Relaxed structures: Ti6Y2N

Hydrostatic pressure was applied to Ti6Y2N. The atoms and the lattice relaxed at each pressure.

Ti6Y2N (P-3m1), at 1.5 GPa, relaxed in r2SCAN:
{"group": "P-3m1", "cell": {"a": 6.356, "c": 4.782}, "sites": [["N", "1a", 0, 0, 0], ["Ti", "6i", 0.1527, 0.3054, 0.249], ["Y", "2d", "1/3", "2/3", 0.7432]]}

Ti6Y2N (P-3m1), at 1.5 GPa, relaxed in PBEsol:
{"group": "P-3m1", "cell": {"a": 6.262, "c": 4.739}, "sites": [["N", "1a", 0, 0, 0], ["Ti", "6i", 0.1535, 0.307, 0.2505], ["Y", "2d", "1/3", "2/3", 0.7466]]}

Ti6Y2N (P-3m1), at 1.5 GPa, relaxed in HSE06:
{"group": "P-3m1", "cell": {"a": 6.346, "c": 4.77}, "sites": [["N", "1a", 0, 0, 0], ["Ti", "6i", 0.1525, 0.305, 0.2469], ["Y", "2d", "1/3", "2/3", 0.741]]}

Ti6Y2N (P-3m1), at 3 GPa, relaxed in r2SCAN:
{"group": "P-3m1", "cell": {"a": 6.316, "c": 4.762}, "sites": [["N", "1a", 0, 0, 0], ["Ti", "6i", 0.1534, 0.3068, 0.2495], ["Y", "2d", "1/3", "2/3", 0.7434]]}

Ti6Y2N (P-3m1), at 3 GPa, relaxed in PBEsol:
{"group": "P-3m1", "cell": {"a": 6.224, "c": 4.72}, "sites": [["N", "1a", 0, 0, 0], ["Ti", "6i", 0.1542, 0.3084, 0.2511], ["Y", "2d", "1/3", "2/3", 0.7469]]}

Ti6Y2N (P-3m1), at 3 GPa, relaxed in HSE06:
{"group": "P-3m1", "cell": {"a": 6.309, "c": 4.751}, "sites": [["N", "1a", 0, 0, 0], ["Ti", "6i", 0.1532, 0.3064, 0.2474], ["Y", "2d", "1/3", "2/3", 0.7411]]}

Ti6Y2N (P-3m1), at 4.5 GPa, relaxed in r2SCAN:
{"group": "P-3m1", "cell": {"a": 6.279, "c": 4.743}, "sites": [["N", "1a", 0, 0, 0], ["Ti", "6i", 0.1541, 0.3082, 0.2501], ["Y", "2d", "1/3", "2/3", 0.7436]]}

Ti6Y2N (P-3m1), at 4.5 GPa, relaxed in PBEsol:
{"group": "P-3m1", "cell": {"a": 6.188, "c": 4.702}, "sites": [["N", "1a", 0, 0, 0], ["Ti", "6i", 0.1549, 0.3097, 0.2517], ["Y", "2d", "1/3", "2/3", 0.7473]]}

Ti6Y2N (P-3m1), at 4.5 GPa, relaxed in r2SCAN+SOC:
{"group": "P-3m1", "cell": {"a": 6.278, "c": 4.743}, "sites": [["N", "1a", 0, 0, 0], ["Ti", "6i", 0.1541, 0.3083, 0.25], ["Y", "2d", "1/3", "2/3", 0.7435]]}

Ti6Y2N (P-3m1), at 4.5 GPa, relaxed in HSE06:
{"group": "P-3m1", "cell": {"a": 6.274, "c": 4.733}, "sites": [["N", "1a", 0, 0, 0], ["Ti", "6i", 0.1538, 0.3076, 0.248], ["Y", "2d", "1/3", "2/3", 0.7413]]}
